Relaxed structures from a DFT study of Cu on Zr's site in HfZrO4 (P21)

They can include metastable forms and reference structures, such as a clean host or a free molecule. Learned potentials proposed many of the starting structures, and made any amorphous part.

A periodic cell (CuHf16O64Zr15, charge -3), relaxed in r2SCAN:
96
Lattice="-0.0046 0 10.5321 10.0993 0 5.2652 -0.0023 10.1551 5.266" pbc="T T T"
O 2.069 0.27 1.977
Cu 2.027 2.153 2.284
O 2.924 3.371 3.436
O 0.196 6.402 3.847
O 5.237 1.294 3.884
O 0.154 1.265 3.98
O 0.032 3.941 4.188
O 7.866 0.731 4.545
O 2.886 0.699 4.609
O 2.859 5.831 4.58
Hf 3.86 2.568 5.068
Hf 1.132 0.072 5.413
Hf 1.161 5.079 5.414
Hf 6.215 0.021 5.455
O 7.19 3.228 5.947
O 2.132 8.228 5.889
O 2.174 3.262 5.974
O 9.814 1.208 6.424
O 4.828 1.276 6.486
O 4.853 6.346 6.459
O 4.844 3.82 6.66
O 2.119 0.699 7.21
O 7.186 0.695 7.201
O 2.134 5.76 7.209
O 7.206 5.766 7.198
Zr 6.216 2.542 7.729
Zr 6.241 7.603 7.731
Zr 1.188 7.651 7.708
Zr 1.175 2.572 7.753
Zr 8.982 5.031 8.05
Zr 3.843 0.028 8.07
Zr 8.995 0.101 8.065
Zr 3.846 5.093 8.074
Zr 3.864 10.132 8.093
O 2.93 3.22 8.576
O 7.908 3.233 8.596
O 2.936 8.23 8.59
O 7.936 8.338 8.587
O 5.21 1.273 9.136
O 0.167 6.371 9.119
O 5.226 6.35 9.119
O 0.167 1.304 9.151
O 0.241 3.828 9.294
O 5.244 3.823 9.343
O 0.212 8.897 9.305
O 5.239 8.893 9.342
O 7.852 0.747 9.821
O 2.843 5.816 9.831
O 7.869 5.863 9.822
O 2.819 0.755 9.871
Hf 8.956 2.551 10.339
Hf 8.914 7.62 10.346
Hf 3.861 2.562 10.383
Hf 3.853 7.603 10.371
Hf 1.114 0.007 10.723
Hf 6.207 0.008 10.698
Hf 6.235 5.083 10.701
Hf 1.15 5.062 10.756
O 7.259 3.294 11.246
O 2.262 3.406 11.17
O 7.223 8.35 11.213
O 2.181 8.379 11.207
O 4.833 1.267 11.744
O 9.891 6.343 11.716
O 4.874 6.356 11.71
O 9.865 1.315 11.796
O 9.866 8.856 11.917
O 4.89 3.814 11.954
O 9.925 3.823 11.976
O 4.852 8.895 11.953
O 2.165 5.876 12.448
O 7.179 0.706 12.452
O 7.215 5.797 12.464
Zr 6.242 2.563 13.017
Zr 6.239 7.639 13.002
Zr 1.156 7.683 12.972
Zr 8.899 0.055 13.346
Zr 3.819 5.071 13.339
Zr 8.934 5.092 13.33
O 7.958 3.253 13.887
O 2.887 8.346 13.864
O 7.94 8.346 13.866
O 5.223 6.359 14.387
O 5.294 3.826 14.596
O 0.166 8.927 14.577
O 5.232 8.901 14.597
O 7.894 5.832 15.104
Hf 3.862 7.611 15.617
Hf 8.927 7.642 15.604
Hf 8.967 2.575 15.682
Hf 6.231 5.072 15.977
O 7.232 8.347 16.484
O 9.746 3.929 17.039
O 9.912 6.433 17.009
O 4.85 8.87 17.198
O 9.885 8.95 17.166

A periodic cell (CuHf16O64Zr15, charge -1, atomic moments summing to 1.9 μB), relaxed in r2SCAN:
96
Lattice="-0.0046 0 10.5321 10.0993 0 5.2652 -0.0023 10.1551 5.266" pbc="T T T"
O 2.165 0.586 1.931
Cu 1.328 2.315 2.358
O 2.845 3.179 3.32
O 0.246 1.345 3.849
O 5.265 1.261 3.868
O 0.184 6.397 3.854
O 0.052 3.932 4.178
O 2.893 0.693 4.576
O 7.927 0.733 4.587
O 2.837 5.807 4.565
Hf 3.832 2.523 5.072
Hf 1.175 0.042 5.42
Hf 6.236 0.004 5.446
Hf 1.145 5.09 5.432
O 7.207 3.257 5.944
O 2.184 3.281 5.969
O 2.202 8.356 5.954
O 4.847 1.268 6.467
O 9.958 1.302 6.481
O 4.852 6.347 6.453
O 4.841 3.813 6.671
O 2.156 0.715 7.19
O 7.222 0.716 7.19
O 2.143 5.796 7.204
O 7.198 5.764 7.185
Zr 1.177 2.568 7.743
Zr 6.216 2.557 7.724
Zr 1.18 7.641 7.727
Zr 6.253 7.595 7.736
Zr 3.868 0.011 8.06
Zr 8.963 0.07 8.061
Zr 3.845 5.087 8.07
Zr 8.955 5.054 8.062
Zr 3.913 10.138 8.082
O 2.889 3.242 8.632
O 7.908 3.239 8.604
O 2.909 8.287 8.598
O 7.944 8.354 8.594
O 0.181 1.295 9.138
O 5.243 1.266 9.139
O 5.21 6.344 9.116
O 0.174 6.372 9.133
O 0.204 3.826 9.323
O 5.235 3.812 9.339
O 0.207 8.927 9.315
O 5.249 8.877 9.346
O 2.853 0.741 9.835
O 7.938 0.727 9.831
O 7.863 5.872 9.815
O 2.838 5.785 9.856
Hf 8.944 2.572 10.348
Hf 8.918 7.633 10.347
Hf 3.872 2.54 10.378
Hf 3.864 7.601 10.37
Hf 1.167 0.011 10.685
Hf 6.24 -0.001 10.699
Hf 6.224 5.085 10.693
Hf 1.142 5.048 10.755
O 7.255 3.293 11.237
O 2.196 8.372 11.219
O 7.241 8.352 11.229
O 2.18 3.239 11.273
O 4.851 1.264 11.74
O 9.907 1.301 11.732
O 4.851 6.34 11.72
O 9.888 6.37 11.728
O 4.867 3.802 11.932
O 4.871 8.882 11.948
O 9.909 8.912 11.916
O 9.918 3.824 11.985
O 7.209 0.723 12.449
O 2.144 5.817 12.456
O 7.203 5.782 12.455
Zr 6.237 2.56 13.003
Zr 6.239 7.613 13.006
Zr 1.167 7.658 12.984
Zr 8.918 0.037 13.331
Zr 3.8 5.032 13.318
Zr 8.918 5.103 13.337
O 7.93 3.265 13.896
O 2.888 8.333 13.872
O 7.951 8.339 13.862
O 5.203 6.33 14.375
O 5.195 3.797 14.595
O 0.192 8.918 14.579
O 5.247 8.882 14.604
O 7.88 5.837 15.099
Hf 3.875 7.602 15.613
Hf 8.931 7.641 15.612
Hf 8.944 2.581 15.663
Hf 6.207 5.066 15.963
O 7.252 8.357 16.493
O 9.904 6.392 17.001
O 9.823 3.86 17.13
O 4.885 8.876 17.204
O 9.91 8.926 17.18

A periodic cell (CuHf16O64Zr15, charge +1, atomic moments summing to 1.9 μB), relaxed in r2SCAN:
96
Lattice="-0.0046 0 10.5321 10.0993 0 5.2652 -0.0023 10.1551 5.266" pbc="T T T"
O 2.084 0.557 1.943
Cu 1 2.195 2.263
O 0.17 1.331 3.816
O 5.257 1.271 3.9
O 0.197 6.393 3.858
O 0.059 3.927 4.214
O 2.848 0.823 4.522
O 2.841 5.792 4.503
O 7.923 0.746 4.571
Hf 3.935 2.454 5.24
Hf 1.184 0.043 5.41
Hf 1.163 5.103 5.435
O 2.23 3.295 5.895
O 7.197 3.251 5.938
O 2.202 8.33 5.951
O 9.858 1.221 6.423
O 4.886 1.239 6.51
O 4.847 6.32 6.462
O 4.858 3.778 6.723
O 7.208 0.69 7.201
O 2.215 0.767 7.165
O 7.194 5.743 7.186
O 2.164 5.797 7.202
Zr 1.193 2.56 7.747
Zr 1.181 7.642 7.731
Zr 6.275 2.546 7.752
Zr 6.251 7.582 7.754
Zr 8.917 0.006 8.066
Zr 8.97 5.043 8.086
Zr 3.85 5.095 8.096
Zr 3.877 10.147 8.081
O 7.949 3.229 8.602
O 2.892 8.318 8.623
O 7.928 8.361 8.614
O 2.855 3.274 8.753
O 0.183 1.3 9.11
O 5.207 6.345 9.142
O 5.253 1.266 9.164
O 0.184 6.371 9.162
O 5.289 3.807 9.328
O 0.202 8.922 9.33
O 0.217 3.821 9.377
O 5.226 8.887 9.353
O 7.923 0.716 9.844
O 7.881 5.863 9.805
O 2.849 0.774 9.851
O 2.829 5.808 9.858
Hf 4.01 2.51 10.336
Hf 8.941 2.566 10.375
Hf 3.855 7.622 10.377
Hf 8.934 7.619 10.352
Hf 1.1 5.147 10.734
Hf 6.253 5.094 10.701
Hf 6.263 10.128 10.702
O 7.261 3.298 11.246
O 7.253 8.347 11.236
O 2.211 8.436 11.234
O 2.342 3.292 11.532
O 9.938 1.29 11.714
O 4.862 6.362 11.742
O 9.89 6.352 11.744
O 4.847 1.257 11.768
O 4.89 3.827 11.917
O 9.909 8.874 11.919
O 9.945 3.809 12.023
O 4.875 8.883 11.958
O 2.169 5.902 12.396
O 7.213 0.748 12.459
O 7.21 5.795 12.458
Zr 6.22 2.556 13.011
O 2.578 3.305 13.01
Zr 6.251 7.637 13.011
Zr 1.169 7.669 12.995
Zr 8.916 0.026 13.322
Zr 8.916 5.108 13.341
Zr 3.868 5.184 13.254
Zr 3.867 10.135 13.354
O 7.887 3.3 13.914
O 2.887 8.343 13.893
O 7.952 8.32 13.887
O 5.247 6.343 14.393
O 4.984 3.791 14.582
O 0.184 8.911 14.576
O 5.245 8.882 14.623
O 7.888 5.823 15.117
Hf 8.92 2.572 15.63
Hf 3.886 7.592 15.638
Hf 8.919 7.646 15.633
Hf 1.178 10.118 15.937
Hf 6.207 5.059 15.977
Hf 6.25 10.13 15.997
O 7.251 8.356 16.52
O 9.879 6.374 17.017
O 9.916 3.791 17.18
O 4.875 8.863 17.223
O 9.912 8.915 17.185

A periodic cell (CuHf16O64Zr15, charge +3), relaxed in r2SCAN:
96
Lattice="-0.0046 0 10.5321 10.0993 0 5.2652 -0.0023 10.1551 5.266" pbc="T T T"
O 1.804 0.404 1.995
O 0.662 1.203 2.393
Cu 1.317 3.342 2.466
Zr 3.901 0 2.876
O 2.901 3.285 3.34
O 5.231 1.265 3.908
O 0.146 6.243 3.873
O 0.278 3.632 4.05
O 2.757 0.79 4.514
O 2.809 5.88 4.548
O 7.926 0.78 4.616
Hf 3.84 2.546 5.119
Hf 6.21 0.036 5.46
Hf 1.176 5.059 5.451
O 2.236 3.333 6.035
O 7.285 3.319 6.013
O 2.253 8.376 5.99
O 9.897 1.12 6.446
O 4.819 1.29 6.491
O 4.86 6.359 6.472
O 4.876 3.819 6.689
O 2.2 0.706 7.24
O 7.142 0.753 7.208
O 2.151 5.816 7.188
O 7.213 5.826 7.189
Zr 1.172 2.537 7.712
Zr 1.207 7.649 7.734
Zr 6.215 7.626 7.736
Zr 6.211 2.579 7.762
Zr 3.914 0.024 8.11
Zr 8.872 5.046 8.053
Zr 3.844 5.077 8.066
O 2.84 3.256 8.693
O 7.92 3.273 8.657
O 2.885 8.36 8.662
O 7.878 8.368 8.676
O 0.151 1.229 9.075
O 0.192 6.428 9.148
O 5.218 6.362 9.136
O 5.255 1.295 9.208
O 0.184 3.835 9.318
O 5.214 3.82 9.347
O 5.221 8.923 9.335
O 0.139 9.072 9.34
O 8.017 0.743 9.751
O 2.845 5.825 9.834
O 7.866 5.81 9.832
O 2.862 0.759 9.912
Hf 3.861 2.56 10.413
Hf 8.833 2.558 10.405
Hf 3.887 7.593 10.361
Hf 8.886 7.558 10.385
Hf 6.243 0.032 10.727
Hf 1.161 5.109 10.672
Hf 6.192 5.077 10.703
Hf 1.289 10.016 10.823
O 2.172 3.314 11.34
O 7.209 3.283 11.259
O 2.213 8.275 11.294
O 7.321 8.473 11.352
O 10.021 1.259 11.527
O 9.906 6.318 11.744
O 4.846 6.353 11.748
O 4.787 1.271 11.818
O 4.862 3.822 11.949
O 9.875 3.792 11.926
O 9.924 8.801 11.896
O 4.855 8.894 11.934
O 7.251 0.798 12.42
O 7.2 5.808 12.441
O 2.152 5.765 12.458
Zr 6.189 2.574 13.033
Zr 6.161 7.59 12.995
Zr 1.198 7.532 13.066
Zr 8.706 9.888 13.212
Zr 3.864 5.096 13.349
Zr 8.914 5.135 13.337
O 7.904 3.297 13.908
O 7.913 8.207 13.918
O 2.847 8.412 13.94
O 5.224 6.345 14.413
O 5.202 3.808 14.62
O 0.148 8.783 14.588
O 5.277 8.897 14.607
O 7.915 5.816 15.125
Hf 8.893 2.598 15.573
Hf 3.907 7.619 15.64
Hf 8.949 7.629 15.687
Hf 1.208 9.998 15.786
Hf 6.229 5.083 15.98
O 7.299 8.438 16.542
O 9.9 6.323 17.004
O 9.923 3.762 17.215
O 4.89 8.917 17.212
O 9.954 8.847 17.27
Zr 8.869 10.111 18.584

A periodic cell (CuHf16O64Zr15, charge -2, atomic moments summing to 1 μB), relaxed in r2SCAN:
96
Lattice="-0.0046 0 10.5321 10.0993 0 5.2652 -0.0023 10.1551 5.266" pbc="T T T"
O 2.182 0.336 1.919
Cu 1.386 2.362 2.386
O 2.877 3.199 3.341
O 5.27 1.273 3.88
O 0.247 1.354 3.886
O 0.191 6.41 3.854
O 0.039 3.954 4.187
O 2.898 0.692 4.588
O 7.919 0.726 4.583
O 2.854 5.782 4.57
Hf 3.84 2.53 5.069
Hf 6.231 0.008 5.448
Hf 1.165 0.066 5.415
Hf 1.149 5.101 5.433
O 7.183 3.236 5.933
O 2.14 8.218 5.882
O 2.177 3.275 5.968
O 4.843 1.264 6.478
O 9.966 1.318 6.488
O 4.85 6.339 6.453
O 4.838 3.812 6.674
O 2.149 0.713 7.195
O 7.228 0.717 7.188
O 2.129 5.766 7.219
O 7.198 5.763 7.186
Zr 1.176 2.574 7.746
Zr 6.216 2.551 7.724
Zr 6.247 7.596 7.732
Zr 1.19 7.658 7.708
Zr 3.866 0.014 8.065
Zr 8.994 0.101 8.061
Zr 3.842 5.086 8.077
Zr 8.96 5.061 8.06
Zr 3.891 10.116 8.085
O 2.897 3.232 8.626
O 7.906 3.242 8.602
O 2.937 8.22 8.594
O 7.941 8.351 8.588
O 0.179 1.306 9.145
O 5.24 1.266 9.139
O 5.217 6.339 9.115
O 0.174 6.385 9.128
O 0.222 3.831 9.307
O 5.232 3.81 9.348
O 0.215 8.935 9.306
O 5.256 8.868 9.351
O 2.849 0.746 9.838
O 7.926 0.736 9.83
O 7.86 5.882 9.818
O 2.845 5.777 9.864
Hf 8.921 7.64 10.345
Hf 3.856 2.549 10.394
Hf 8.947 2.574 10.352
Hf 3.865 7.593 10.379
Hf 1.173 0.005 10.715
Hf 6.23 0.004 10.695
Hf 6.228 5.084 10.694
Hf 1.138 5.058 10.76
O 7.259 3.297 11.242
O 2.195 8.382 11.209
O 7.238 8.351 11.225
O 2.188 3.28 11.275
O 4.847 1.264 11.739
O 4.861 6.337 11.717
O 9.879 6.37 11.73
O 9.894 1.313 11.753
O 4.879 3.801 11.94
O 9.885 8.912 11.909
O 9.917 3.832 11.982
O 4.872 8.884 11.951
O 7.203 0.718 12.45
O 2.146 5.833 12.461
O 7.209 5.784 12.459
Zr 6.234 2.555 13.011
Zr 6.244 7.619 13.007
Zr 1.163 7.678 12.978
Zr 8.919 0.048 13.341
Zr 3.795 5.02 13.323
Zr 8.925 5.108 13.339
O 7.936 3.268 13.896
O 2.898 8.331 13.858
O 7.95 8.352 13.861
O 5.205 6.332 14.371
O 5.219 3.805 14.597
O 0.188 8.927 14.57
O 5.249 8.885 14.6
O 7.88 5.85 15.101
Hf 3.871 7.588 15.605
Hf 8.934 7.657 15.603
Hf 8.955 2.582 15.664
Hf 6.213 5.064 15.963
O 7.249 8.358 16.491
O 9.916 6.43 17.002
O 9.729 3.936 17.058
O 4.872 8.864 17.191
O 9.906 8.948 17.17

A periodic cell (CuHf16O64Zr15, atomic moments summing to 0.9 μB), relaxed in r2SCAN:
96
Lattice="-0.0046 0 10.5321 10.0993 0 5.2652 -0.0023 10.1551 5.266" pbc="T T T"
O 2.172 0.5 1.924
Cu 1.323 2.296 2.32
O 2.785 3.129 3.266
O 0.287 1.38 3.791
O 5.283 1.252 3.87
O 0.181 6.401 3.859
O 0.04 3.947 4.192
O 2.905 0.678 4.571
O 7.956 0.73 4.607
O 2.834 5.801 4.553
Hf 3.828 2.493 5.09
Hf 1.2 0.025 5.428
Hf 1.144 5.101 5.436
O 7.19 3.255 5.933
O 2.206 8.351 5.947
O 2.193 3.288 5.968
O 4.853 1.261 6.464
O 10.029 1.349 6.495
O 4.851 6.337 6.452
O 4.83 3.802 6.683
O 2.177 0.728 7.187
O 7.238 0.728 7.184
O 2.14 5.8 7.209
O 7.193 5.756 7.177
Zr 1.17 2.566 7.735
Zr 6.221 2.562 7.724
Zr 6.263 7.579 7.74
Zr 1.181 7.652 7.727
Zr 8.963 0.072 8.055
Zr 3.841 5.088 8.074
Zr 8.954 5.055 8.069
Zr 3.94 10.113 8.088
O 7.908 3.245 8.604
O 2.918 8.266 8.602
O 7.944 8.366 8.597
O 2.861 3.249 8.681
O 0.183 1.297 9.126
O 5.252 1.263 9.14
O 5.203 6.338 9.121
O 0.179 6.381 9.14
O 0.195 3.828 9.323
O 5.236 3.805 9.337
O 0.212 8.944 9.313
O 5.258 8.867 9.35
O 2.869 0.729 9.831
O 7.968 0.73 9.829
O 7.85 5.887 9.807
O 2.835 5.765 9.874
Hf 8.919 7.639 10.344
Hf 3.906 2.517 10.369
Hf 8.939 2.587 10.352
Hf 3.867 7.592 10.373
Hf 1.182 0.001 10.656
Hf 1.113 5.065 10.748
Hf 6.222 5.085 10.688
Hf 6.246 10.152 10.711
O 7.251 3.297 11.236
O 2.205 8.373 11.226
O 7.247 8.353 11.236
O 2.139 3.159 11.296
O 4.864 1.248 11.741
O 9.93 1.3 11.699
O 4.842 6.331 11.733
O 9.886 6.384 11.735
O 4.843 3.79 11.926
O 4.884 8.877 11.948
O 9.909 8.936 11.902
O 9.912 3.825 11.993
O 7.226 0.739 12.448
O 7.199 5.782 12.45
O 2.13 5.789 12.454
Zr 6.227 2.557 12.999
Zr 1.171 7.648 12.992
Zr 6.252 7.613 13.01
Zr 8.926 0.032 13.32
Zr 3.807 5.056 13.306
Zr 8.913 5.114 13.339
Zr 3.877 10.15 13.325
O 7.906 3.283 13.906
O 2.896 8.322 13.871
O 7.961 8.352 13.863
O 5.206 6.323 14.376
O 5.125 3.785 14.591
O 0.202 8.913 14.571
O 5.26 8.877 14.607
O 7.872 5.851 15.095
Hf 8.931 2.591 15.649
Hf 3.892 7.593 15.611
Hf 8.934 7.649 15.613
Hf 6.201 5.059 15.962
Hf 6.258 10.145 15.965
O 7.266 8.366 16.503
O 9.901 6.399 17.001
O 9.797 3.875 17.113
O 4.899 8.864 17.204
O 9.923 8.924 17.184

A periodic cell (CuHf16O64Zr15, charge +2, atomic moments summing to 0.9 μB), relaxed in r2SCAN:
96
Lattice="-0.0046 0 10.5321 10.0993 0 5.2652 -0.0023 10.1551 5.266" pbc="T T T"
O 2.041 0.626 1.932
Cu 0.96 2.201 2.138
Zr 3.881 0 2.823
O 0.142 1.322 3.81
O 5.261 1.264 3.908
O 0.193 6.385 3.865
O 0.062 3.92 4.228
O 2.833 0.848 4.505
O 2.836 5.805 4.503
O 7.942 0.744 4.588
Hf 3.93 2.453 5.258
Hf 1.201 0.026 5.416
Hf 1.167 5.103 5.443
O 2.235 3.31 5.912
O 7.216 3.264 5.951
O 2.227 8.382 5.975
O 9.845 1.223 6.431
O 4.894 1.236 6.516
O 4.852 6.321 6.463
O 4.868 3.777 6.726
O 7.213 0.692 7.201
O 2.232 0.778 7.157
O 7.197 5.743 7.188
O 2.174 5.825 7.196
Zr 1.179 7.646 7.742
Zr 6.28 2.545 7.759
Zr 1.202 2.555 7.751
Zr 6.256 7.581 7.759
Zr 8.963 5.038 8.113
Zr 3.857 5.099 8.087
O 7.95 3.231 8.616
O 2.873 8.364 8.635
O 7.926 8.365 8.625
O 2.853 3.291 8.753
O 0.185 1.292 9.107
O 5.207 6.349 9.144
O 5.266 1.26 9.164
O 0.187 6.374 9.16
O 5.293 3.809 9.327
O 0.195 8.918 9.342
O 0.195 3.828 9.397
O 5.22 8.894 9.35
O 2.854 0.777 9.845
O 2.825 5.845 9.838
O 7.88 5.86 9.806
O 7.927 0.713 9.85
Hf 4.027 2.509 10.325
Hf 8.939 2.569 10.388
Hf 3.861 7.629 10.376
Hf 8.933 7.618 10.357
Hf 6.251 5.093 10.706
Hf 1.138 5.152 10.709
Hf 6.258 10.124 10.708
O 7.251 3.294 11.25
O 7.256 8.35 11.245
O 2.221 8.436 11.248
O 2.372 3.372 11.413
O 9.948 1.274 11.705
O 4.861 6.363 11.746
O 4.839 1.253 11.774
O 9.892 6.356 11.751
O 4.878 3.822 11.931
O 9.915 8.886 11.913
O 9.944 3.802 12.037
O 4.88 8.882 11.957
O 2.184 5.897 12.395
O 7.216 0.747 12.469
O 7.21 5.794 12.457
O 2.471 3.268 12.883
Zr 6.21 2.553 13.012
Zr 1.181 7.646 13.004
Zr 6.252 7.63 13.011
Zr 8.921 0.009 13.31
Zr 8.915 5.112 13.344
Zr 3.881 5.194 13.266
Zr 8.889 10.129 13.346
Zr 3.875 10.131 13.354
O 7.872 3.302 13.915
O 2.881 8.347 13.907
O 7.953 8.305 13.899
O 5.245 6.341 14.395
O 4.955 3.784 14.582
O 0.187 8.899 14.576
O 5.249 8.877 14.627
O 7.886 5.818 15.117
Hf 8.891 2.569 15.597
Hf 3.894 7.596 15.645
Hf 8.92 7.624 15.648
Hf 1.187 10.107 15.906
Hf 6.211 5.06 15.985
Hf 6.248 10.121 16.008
O 7.258 8.357 16.528
O 9.876 6.315 17.017
O 9.974 3.712 17.233
O 4.879 8.864 17.231
O 9.919 8.884 17.194

A periodic cell (CuHf16O64Zr15, charge +3), relaxed in r2SCAN:
96
Lattice="-0.0046 0 10.5321 10.0993 0 5.2652 -0.0023 10.1551 5.266" pbc="T T T"
O 2.927 3.329 3.412
Cu 1.446 2.369 3.628
O 0.187 6.316 3.854
O 0.09 1.274 3.977
O 5.193 1.285 3.955
O 0.286 3.769 4.05
O 2.588 0.948 4.225
O 7.889 0.729 4.564
Hf 3.954 2.624 5.157
Hf 1.188 5.148 5.446
Hf 6.24 0.016 5.476
O 7.204 3.249 5.952
O 2.269 8.578 6.032
O 2.23 3.36 6.088
O 9.916 1.252 6.429
O 4.809 1.272 6.488
O 4.896 6.329 6.458
O 4.824 3.815 6.707
O 2.206 9.774 6.933
O 2.165 0.807 7.111
O 2.198 5.915 7.143
O 7.189 0.719 7.197
O 7.25 5.749 7.178
Zr 1.001 2.582 7.642
Zr 6.24 2.565 7.722
Zr 6.296 7.559 7.735
Zr 1.159 7.701 7.787
Zr 8.938 0.053 7.963
Zr 9.009 5.015 7.975
Zr 3.82 0 8.071
Zr 3.873 5.202 8.077
Zr 4.021 10.031 8.137
O 7.965 3.241 8.584
O 7.95 8.305 8.598
O 2.956 8.271 8.68
O 2.675 3.346 8.897
O 0.121 1.315 9.083
O 5.242 1.26 9.145
O 0.165 6.412 9.12
O 5.248 6.358 9.14
O 0.141 3.877 9.183
O 5.215 3.811 9.294
O 0.206 8.934 9.302
O 5.269 8.896 9.341
O 7.901 0.722 9.83
O 2.814 0.783 9.836
O 7.909 5.765 9.825
O 2.822 5.888 9.783
Hf 8.821 2.563 10.345
Hf 4.086 2.428 10.396
O 2.292 3.401 10.351
Hf 3.863 7.595 10.412
Hf 8.894 7.574 10.351
Hf 1 0.091 10.537
Hf 1.06 5.189 10.613
Hf 6.218 5.077 10.684
Hf 1.083 10.144 10.776
O 7.115 3.209 11.212
O 7.231 8.347 11.209
O 2.219 8.446 11.274
O 4.848 6.325 11.737
O 9.935 6.382 11.745
O 4.796 1.191 11.814
O 9.825 1.31 11.765
O 9.818 3.849 11.83
O 4.774 3.767 11.947
O 9.888 8.875 11.864
O 4.859 8.888 11.954
O 2.149 5.785 12.368
O 7.178 5.776 12.422
O 7.132 0.7 12.481
Zr 1.165 7.617 12.993
Zr 6.255 7.639 12.975
Zr 6.205 2.564 13.058
Zr 8.824 0.01 13.334
Zr 3.829 5.137 13.31
Zr 8.882 5.128 13.299
O 7.961 8.347 13.83
O 7.896 3.282 13.874
O 2.858 8.355 13.94
O 5.235 6.373 14.394
O 5.228 3.848 14.608
O 0.169 8.877 14.559
O 5.268 8.899 14.582
O 2.821 5.931 15.073
O 7.895 5.863 15.074
Hf 4.009 7.604 15.581
Hf 8.905 7.673 15.592
Hf 8.957 2.596 15.656
Hf 6.272 5.073 15.964
Hf 6.263 10.122 15.971
O 7.251 8.362 16.497
O 9.874 3.924 16.975
O 9.893 6.452 16.99
O 4.89 8.825 17.201
O 9.904 8.937 17.187

A periodic cell (CuHf16O64Zr15, charge -1, atomic moments summing to 1.9 μB), relaxed in r2SCAN:
96
Lattice="-0.0046 0 10.5321 10.0993 0 5.2652 -0.0023 10.1551 5.266" pbc="T T T"
O 2.164 0.614 1.911
Cu 1.259 2.361 2.273
O 2.83 3.216 3.308
O 5.252 1.265 3.846
O 0.22 1.36 3.819
O 0.179 6.402 3.84
O 0.021 3.95 4.211
O 2.88 0.706 4.561
O 7.916 0.753 4.57
O 2.832 5.822 4.558
Hf 3.818 2.531 5.044
Hf 1.17 0.047 5.399
Hf 6.228 0.008 5.429
Hf 1.148 5.091 5.43
O 2.198 8.351 5.941
O 2.185 3.288 5.964
O 7.247 3.299 5.955
O 4.847 1.278 6.445
O 4.845 6.353 6.445
O 9.946 1.286 6.451
O 4.851 3.818 6.66
O 2.157 0.722 7.173
O 7.221 0.731 7.17
O 2.142 5.8 7.202
O 7.195 5.777 7.181
Zr 1.183 2.563 7.74
Zr 6.217 2.561 7.714
Zr 1.175 7.644 7.72
Zr 6.248 7.604 7.731
Zr 3.867 0.017 8.042
Zr 8.955 0.071 8.053
Zr 3.848 5.092 8.056
Zr 8.949 5.053 8.069
Zr 3.888 10.149 8.06
O 7.897 3.247 8.603
O 2.887 3.252 8.617
O 2.901 8.297 8.589
O 7.935 8.37 8.591
O 0.183 1.296 9.121
O 5.24 1.272 9.117
O 5.205 6.349 9.105
O 0.174 6.376 9.122
O 5.235 3.817 9.328
O 0.198 8.932 9.308
O 5.242 8.883 9.336
O 0.18 3.833 9.355
O 2.853 0.749 9.814
O 7.922 0.728 9.818
O 2.838 5.795 9.846
O 7.857 5.885 9.806
Hf 8.935 2.566 10.346
Hf 8.917 7.637 10.34
Hf 3.885 2.543 10.364
Hf 3.863 7.609 10.36
Hf 1.182 0.004 10.678
Hf 1.16 5.055 10.746
Hf 6.222 5.09 10.686
O 2.2 3.259 11.236
O 7.256 3.304 11.234
O 2.191 8.382 11.206
O 7.242 8.366 11.223
O 4.856 1.268 11.719
O 9.907 1.294 11.715
O 4.856 6.349 11.707
O 9.887 6.369 11.718
O 4.869 3.807 11.925
O 4.867 8.889 11.935
O 9.909 8.909 11.911
O 9.926 3.819 12.008
O 7.213 0.728 12.436
O 2.153 5.839 12.443
O 7.204 5.79 12.447
Zr 6.234 2.562 12.993
Zr 6.234 7.617 12.995
Zr 1.165 7.657 12.977
Zr 8.918 0.039 13.318
Zr 3.792 5.028 13.316
Zr 8.913 5.102 13.332
O 7.925 3.265 13.89
O 2.879 8.346 13.861
O 7.945 8.342 13.858
O 5.2 6.333 14.367
O 5.204 3.799 14.591
O 0.188 8.92 14.572
O 5.242 8.888 14.59
O 7.877 5.843 15.089
Hf 3.873 7.608 15.601
Hf 8.926 7.638 15.605
Hf 8.939 2.568 15.652
Hf 6.203 5.081 15.957
Hf 6.232 10.153 15.955
O 7.248 8.358 16.486
O 9.887 6.359 16.987
O 9.931 3.799 17.225
O 4.878 8.881 17.194
O 9.904 8.913 17.172
